Relaxed point defects in InAl11O17 (P63/mmc)

Each is one defect in a periodic cell, named by the atoms that it adds and removes. Nearby atoms may have rearranged, and its site needn't be the most stable one. Unless it was free, the lattice is the bulk crystal's, which may come from another functional.

Al in place of one O atom (Al67In6O101, charge +5, atomic moments summing to 1.1 μB), loosely relaxed in r2SCAN:
174
Lattice="8.3957 4.8473 0 0 9.6945 0 0 0 22.8551" pbc="T T T"
Al 5.531 6.424 0.477
Al 2.795 11.271 0.477
Al 8.361 11.304 0.473
O 2.737 3.28 1.076
O 1.427 5.584 1.074
O 4.075 5.566 1.095
O 7.055 5.582 1.106
O 5.591 8.128 1.074
O 1.273 10.429 1.105
O 4.252 10.414 1.094
O 6.899 10.433 1.074
O 8.362 13.032 1.114
O 2.779 8.045 1.207
O 8.361 8.066 1.161
O 5.551 12.891 1.207
Al 8.362 6.448 2.105
Al 1.418 4.056 2.167
Al 6.909 8.905 2.166
Al 1.423 8.81 2.271
Al 6.907 13.655 2.27
Al 4.178 4.019 2.384
Al 2.788 6.445 2.381
Al 4.148 8.869 2.382
Al 5.542 11.293 2.382
O 2.737 4.805 3.136
O 5.59 9.653 3.136
O 4.147 2.404 3.239
O 5.621 4.829 3.226
O 1.352 7.258 3.22
O 4.186 7.25 3.237
O 2.707 9.681 3.228
O 6.984 12.102 3.222
O 1.251 2.415 3.283
O 7.075 7.265 3.28
O 8.36 9.558 3.284
Al 5.544 6.421 4.011
Al 2.789 11.273 4.015
Al 8.37 11.313 4.007
Al 8.357 8.054 4.268
O 2.645 1.673 5.716
O 5.725 6.508 5.707
O 8.392 11.147 5.708
In 2.833 8.049 5.954
In 5.615 12.908 5.954
In 0.048 3.227 6.656
Al 5.618 6.444 7.421
Al 0.024 6.463 7.418
Al 2.837 11.285 7.423
O 5.634 4.815 8.133
O 1.447 7.26 8.128
O 4.215 7.272 8.134
O 2.825 9.66 8.135
O 4.24 12.118 8.128
O 7.006 12.111 8.135
O 1.386 2.439 8.169
O 0.035 4.781 8.162
O 7.079 7.285 8.153
O 2.809 4.821 8.272
O 0.032 9.704 8.27
O 5.648 9.671 8.27
Al 4.237 4.031 9.052
Al 2.837 6.454 9.052
Al 1.43 8.862 9.051
Al 4.223 8.878 9.054
Al 5.619 11.301 9.052
Al 7.028 13.712 9.054
Al 0.028 1.566 9.186
Al 1.462 4.047 9.195
Al 6.997 8.889 9.182
O 0.031 3.219 10.225
O 2.829 8.064 10.176
O 5.627 12.912 10.176
O 2.826 3.302 10.329
O 1.502 5.597 10.33
O 4.147 5.594 10.312
O 7.105 5.604 10.328
O 0.033 8.162 10.312
O 5.636 8.151 10.327
O 4.313 10.442 10.312
O 6.959 10.442 10.325
O 1.356 10.451 10.326
Al 5.616 6.442 10.922
Al 0.031 6.465 10.924
Al 2.843 11.288 10.924
Al 2.851 4.846 11.482
Al 0.039 9.668 11.481
Al 5.622 9.694 11.48
Al 2.83 8.063 12.015
Al 5.627 12.912 12.016
Al 0.029 3.216 12.071
O 0.032 1.5 12.579
O 1.518 4.076 12.573
O 4.152 4.069 12.572
O 2.829 6.359 12.572
O 1.353 8.911 12.571
O 4.306 8.922 12.564
O 6.941 8.924 12.578
O 5.622 11.208 12.573
O 7.109 13.762 12.565
O 0.025 6.448 12.717
O 5.621 6.444 12.714
O 2.826 11.292 12.717
Al 2.825 3.218 13.845
Al 0.025 8.06 13.846
Al 5.624 8.064 13.847
Al 1.429 5.637 13.851
Al 4.241 5.647 13.896
Al 7.024 5.637 13.854
Al 1.438 10.492 13.895
Al 4.222 10.485 13.852
Al 7.035 10.492 13.896
O 2.831 4.832 14.644
O 0.029 9.673 14.643
O 5.623 9.68 14.643
O 1.405 7.243 14.736
O 7.01 7.248 14.72
O 4.25 7.261 14.746
O 4.201 12.091 14.738
O 1.454 2.412 14.75
O 0.045 4.854 14.753
O 5.641 4.852 14.752
O 2.84 9.704 14.758
O 7.051 12.103 14.755
Al 0.031 3.219 15.437
Al 2.832 8.068 15.431
Al 5.63 12.915 15.432
In 3.18 1.877 17.02
In 0.382 6.72 17.02
In 5.931 6.707 17.042
O 2.543 7.905 17.12
O 8.173 7.919 17.124
O 5.339 12.746 17.12
Al 2.773 8.051 18.817
Al 8.368 8.055 18.817
Al 5.565 12.897 18.819
O 1.374 2.401 19.536
O 5.574 4.827 19.518
O 1.353 7.238 19.529
O 4.181 7.246 19.522
O 2.77 9.677 19.513
O 8.371 9.679 19.524
O 4.144 12.083 19.526
O 6.974 12.093 19.521
O 2.764 4.819 19.603
O 6.96 7.242 19.553
O 5.555 9.666 19.602
O 8.358 14.509 19.628
Al 4.175 5.633 20.344
Al 6.966 10.48 20.347
Al 2.762 3.202 20.388
Al 1.363 5.629 20.382
Al 6.949 5.628 20.386
Al 5.559 8.05 20.387
Al 1.38 10.479 20.35
Al 4.154 10.474 20.377
Al 8.357 12.884 20.382
O 5.558 6.424 21.55
O 2.758 11.271 21.548
O 8.357 11.294 21.546
O 1.456 4.073 21.684
O 4.075 4.05 21.685
O 2.767 6.34 21.686
O 8.358 6.336 21.705
O 1.289 8.897 21.705
O 4.248 8.903 21.69
O 6.868 8.92 21.679
O 5.55 11.188 21.685
O 7.036 13.748 21.71
Al 8.359 8.065 22.132
Al 2.775 8.043 22.207
Al 5.548 12.89 22.207
Al 8.365 14.497 22.741
Al 2.787 4.832 22.762
Al 5.545 9.681 22.762

Al in place of one In atom (Al67In5O102, charge +2), loosely relaxed in r2SCAN:
174
Lattice="8.3957 4.8473 0 0 9.6945 0 0 0 22.8551" pbc="T T T"
Al 2.825 4.857 0.021
Al 0.013 9.683 0.043
Al 5.597 9.704 0.044
Al 2.796 1.616 0.597
Al 0.003 6.454 0.596
Al 5.625 6.474 0.588
O 0.001 3.227 1.245
O 2.835 3.333 1.163
O 1.509 5.63 1.163
O 4.145 5.619 1.182
O 7.088 5.592 1.168
O 0.006 8.152 1.209
O 5.595 8.182 1.167
O 1.332 10.437 1.182
O 4.268 10.464 1.21
O 6.91 10.47 1.182
O 2.794 8.115 1.353
O 5.63 12.898 1.354
Al 1.4 4.035 2.374
Al 4.215 4.043 2.423
Al 2.814 6.471 2.423
Al 8.383 6.47 2.425
Al 6.999 8.865 2.424
Al 1.42 8.917 2.502
Al 4.191 8.941 2.46
Al 5.638 11.307 2.503
Al 7.044 13.694 2.459
O 1.362 2.458 3.247
O 0.014 4.79 3.248
O 2.803 4.847 3.233
O 0.005 0.01 3.263
O 5.625 4.803 3.349
O 4.175 7.312 3.346
O 7.005 7.272 3.29
O 5.613 9.687 3.263
O 4.245 2.465 3.417
O 1.462 7.284 3.417
O 2.803 9.769 3.465
O 7.068 12.078 3.465
Al 5.623 6.477 3.992
Al 2.724 1.806 4.072
Al 0.131 6.295 4.069
In 5.655 3.486 5.494
In 3.044 7.996 5.491
O 5.416 6.363 5.687
O 2.384 2.509 5.797
O 0.573 5.649 5.808
Al 1.408 4.055 6.673
Al 2.741 1.685 7.396
Al 0.025 6.39 7.406
Al 5.568 6.452 7.382
O 1.29 2.557 8.033
O 0.054 4.7 8.038
O 2.636 4.763 8.029
O 2.75 9.733 8.025
O 6.998 12.066 8.029
O 4.178 2.42 8.077
O 5.554 4.812 8.087
O 8.36 4.846 8.149
O 1.384 7.266 8.077
O 4.14 7.262 8.086
O 6.973 7.265 8.083
O 5.572 9.675 8.149
Al 1.368 8.893 8.943
Al 4.149 8.891 8.944
Al 5.578 11.292 8.943
Al 6.969 13.701 8.943
Al 4.184 4.007 8.959
Al 8.313 6.445 8.974
Al 2.761 6.48 8.964
Al 6.933 8.836 8.977
Al 1.328 4.005 9.241
O 2.755 8.094 10.087
O 5.583 12.891 10.086
O 1.285 0.789 10.195
O 2.766 3.318 10.222
O 1.453 5.594 10.223
O 4.043 5.57 10.163
O 7.038 5.591 10.231
O 8.343 8.055 10.16
O 5.556 8.156 10.231
O 4.25 10.442 10.219
O 6.916 10.423 10.197
O 8.365 13.012 10.218
Al 5.552 6.442 10.804
Al 2.779 11.283 10.835
Al 8.357 11.317 10.834
Al 8.363 4.839 11.377
Al 2.796 4.851 11.418
Al 5.568 9.68 11.378
Al 2.773 8.085 11.945
Al 5.585 12.909 11.944
Al 8.354 8.06 12.017
O 1.461 4.08 12.469
O 4.106 4.08 12.46
O 8.369 6.345 12.488
O 2.783 6.371 12.461
O 1.293 8.936 12.466
O 4.251 8.935 12.479
O 6.877 8.931 12.488
O 5.582 11.202 12.466
O 7.06 13.764 12.479
O 2.776 1.612 12.627
O 5.561 6.446 12.611
O 8.377 11.301 12.627
Al 1.38 0.8 13.806
Al 2.778 3.209 13.807
Al 6.966 5.644 13.798
Al 1.365 5.656 13.808
Al 4.194 5.658 13.809
Al 5.569 8.066 13.798
Al 4.165 10.497 13.803
Al 6.976 10.497 13.806
Al 8.371 12.907 13.804
O 2.78 4.841 14.545
O 1.376 2.416 14.647
O 8.372 4.833 14.566
O 6.972 7.262 14.638
O 5.57 9.688 14.566
O 8.373 9.685 14.649
O 4.176 2.415 14.651
O 5.578 4.842 14.656
O 1.378 7.264 14.652
O 4.181 7.263 14.655
O 2.773 9.693 14.656
O 6.979 12.103 14.657
Al 5.58 3.223 15.417
Al 2.781 8.075 15.417
Al 8.371 8.067 15.415
O 2.786 8.082 17.137
O 8.372 8.064 17.132
O 5.593 12.913 17.138
In 5.615 6.466 17.235
In 2.807 11.284 17.236
In 8.384 11.333 17.233
Al 0.004 3.23 18.851
Al 2.803 8.078 18.858
Al 5.602 12.923 18.86
O 1.417 2.418 19.593
O 0.008 4.858 19.594
O 5.61 4.862 19.593
O 1.393 7.26 19.597
O 4.221 7.267 19.593
O 6.992 7.263 19.597
O 2.802 9.709 19.598
O 4.189 12.11 19.598
O 7.015 12.106 19.597
O 2.814 4.851 19.706
O 0.008 9.686 19.703
O 5.598 9.698 19.703
Al 2.806 3.226 20.477
Al 1.403 5.657 20.477
Al 4.22 5.663 20.477
Al 7.004 5.656 20.48
Al 0.007 8.067 20.485
Al 5.606 8.077 20.48
Al 1.408 10.505 20.479
Al 4.196 10.506 20.486
Al 7.008 10.501 20.479
O 2.8 1.619 21.638
O 0.007 6.456 21.638
O 5.613 6.467 21.631
O 0.011 1.511 21.768
O 1.499 4.092 21.77
O 4.143 4.091 21.785
O 2.82 6.381 21.785
O 1.322 8.922 21.787
O 4.277 8.944 21.788
O 6.916 8.941 21.768
O 5.593 11.218 21.787
O 7.09 13.767 21.787
Al 0.006 3.23 22.292
Al 2.804 8.088 22.349
Al 5.613 12.919 22.35

Al in place of one In atom (Al67In5O102, charge +1, atomic moments summing to 0.5 μB), loosely relaxed in r2SCAN:
174
Lattice="8.3957 4.8473 0 0 9.6945 0 0 0 22.8551" pbc="T T T"
Al 2.8 4.844 -0.001
Al 0 9.687 0.009
Al 5.596 9.692 0.008
Al 2.791 1.611 0.568
Al 5.607 6.462 0.566
Al 8.394 11.298 0.569
O 2.814 3.324 1.121
O 1.492 5.614 1.123
O 4.125 5.606 1.129
O 7.077 5.592 1.128
O 5.589 8.171 1.126
O 1.323 10.433 1.128
O 4.269 10.45 1.137
O 6.904 10.462 1.13
O 8.392 13.005 1.14
O 8.392 8.07 1.247
O 2.794 8.078 1.266
O 5.606 12.914 1.268
Al 1.389 4.024 2.418
Al 4.199 4.03 2.382
Al 2.795 6.458 2.386
Al 8.39 6.468 2.43
Al 1.403 8.885 2.413
Al 4.194 8.891 2.395
Al 7.004 8.868 2.429
Al 5.609 11.304 2.415
Al 7.005 13.716 2.405
O 1.394 2.42 3.249
O 2.805 4.843 3.191
O 0 9.684 3.201
O 5.593 9.687 3.199
O 0.002 4.828 3.25
O 5.598 4.809 3.299
O 1.426 7.276 3.316
O 4.172 7.282 3.295
O 6.997 7.264 3.272
O 2.802 9.673 3.325
O 4.224 12.129 3.307
O 6.993 12.115 3.336
Al 2.773 1.64 4.002
Al 0.021 6.405 4.015
Al 5.609 6.465 3.991
In 5.519 3.349 5.469
In 2.903 7.977 5.462
O 2.761 1.792 5.717
O 0.172 6.243 5.74
O 5.453 6.386 5.689
Al 1.219 3.992 6.735
Al 5.583 6.463 7.383
Al 2.828 11.27 7.4
Al 8.366 11.38 7.408
O 1.358 2.556 8.014
O 0.076 4.772 8.031
O 5.565 4.845 8.141
O 4.172 7.258 8.142
O 7.004 7.286 8.094
O 2.778 9.686 8.143
O 6.966 12.123 8.136
O 4.172 2.422 8.166
O 2.671 4.79 8.152
O 8.381 4.848 8.206
O 1.378 7.268 8.164
O 5.583 9.696 8.207
Al 4.192 4.029 8.993
Al 6.965 4.044 9.001
Al 2.778 6.479 8.996
Al 8.352 6.462 8.977
Al 1.386 8.886 9.009
Al 4.176 8.873 8.999
Al 6.96 8.861 8.987
Al 5.578 11.314 9.007
Al 1.377 4.032 9.266
O 1.3 0.804 10.243
O 5.581 3.23 10.161
O 4.062 5.584 10.238
O 2.782 8.077 10.162
O 8.375 8.074 10.159
O 6.935 10.432 10.244
O 2.769 3.322 10.292
O 1.457 5.595 10.294
O 7.062 5.617 10.267
O 5.589 8.165 10.269
O 4.279 10.447 10.284
O 8.382 13.034 10.283
Al 5.567 6.452 10.831
Al 2.8 11.29 10.866
Al 8.373 11.332 10.867
Al 8.381 4.859 11.411
Al 5.593 9.687 11.412
Al 2.807 4.858 11.458
Al 5.595 3.229 11.991
Al 2.791 8.086 11.992
Al 8.378 8.073 12.02
O 1.473 4.086 12.521
O 4.111 4.087 12.521
O 7.073 4.092 12.523
O 2.792 6.373 12.522
O 8.387 6.364 12.519
O 1.311 8.95 12.51
O 4.277 8.934 12.523
O 6.902 8.936 12.518
O 5.604 11.21 12.512
O 5.578 6.455 12.642
O 2.795 1.615 12.663
O 8.39 11.315 12.663
Al 1.4 0.808 13.83
Al 2.792 3.218 13.839
Al 1.381 5.663 13.84
Al 4.203 5.661 13.839
Al 6.979 5.654 13.823
Al 5.585 8.07 13.822
Al 4.184 10.503 13.831
Al 6.994 10.508 13.831
Al 8.386 12.92 13.83
O 2.792 4.847 14.594
O 8.388 4.848 14.595
O 5.591 9.693 14.596
O 1.395 2.419 14.681
O 4.189 2.419 14.682
O 5.591 4.853 14.686
O 1.388 7.272 14.682
O 4.197 7.268 14.684
O 6.983 7.267 14.668
O 2.792 9.7 14.684
O 8.386 9.698 14.682
O 6.996 12.115 14.684
Al 5.592 3.23 15.431
Al 2.793 8.08 15.431
Al 8.384 8.075 15.427
O 2.798 8.084 17.141
O 8.383 8.069 17.136
O 5.603 12.918 17.141
In 5.601 6.472 17.231
In 2.783 11.295 17.235
In 8.373 11.325 17.234
Al 8.393 8.076 18.847
Al 2.797 8.076 18.852
Al 5.595 12.923 18.852
O 1.412 2.412 19.571
O 5.598 4.862 19.572
O 1.383 7.258 19.572
O 4.212 7.261 19.574
O 6.981 7.259 19.572
O 2.796 9.709 19.573
O 8.395 9.708 19.571
O 4.181 12.106 19.573
O 7.009 12.105 19.574
O 2.8 4.844 19.671
O -0.001 9.689 19.671
O 5.595 9.692 19.672
Al 1.4 0.808 20.458
Al 2.796 3.224 20.456
Al 1.395 5.653 20.455
Al 4.203 5.655 20.456
Al 6.993 5.654 20.458
Al 5.597 8.072 20.458
Al 4.192 10.502 20.46
Al 6.999 10.499 20.458
Al 8.395 12.917 20.459
O 2.794 1.613 21.606
O 5.6 6.461 21.605
O 8.395 11.303 21.606
O 0 1.515 21.737
O 1.481 4.083 21.737
O 4.121 4.085 21.739
O 2.802 6.367 21.738
O 1.314 8.925 21.739
O 4.276 8.933 21.74
O 6.913 8.932 21.737
O 5.591 11.212 21.74
O 7.079 13.773 21.74
Al 2.797 8.076 22.296
Al 8.394 8.073 22.295
Al 5.599 12.92 22.298
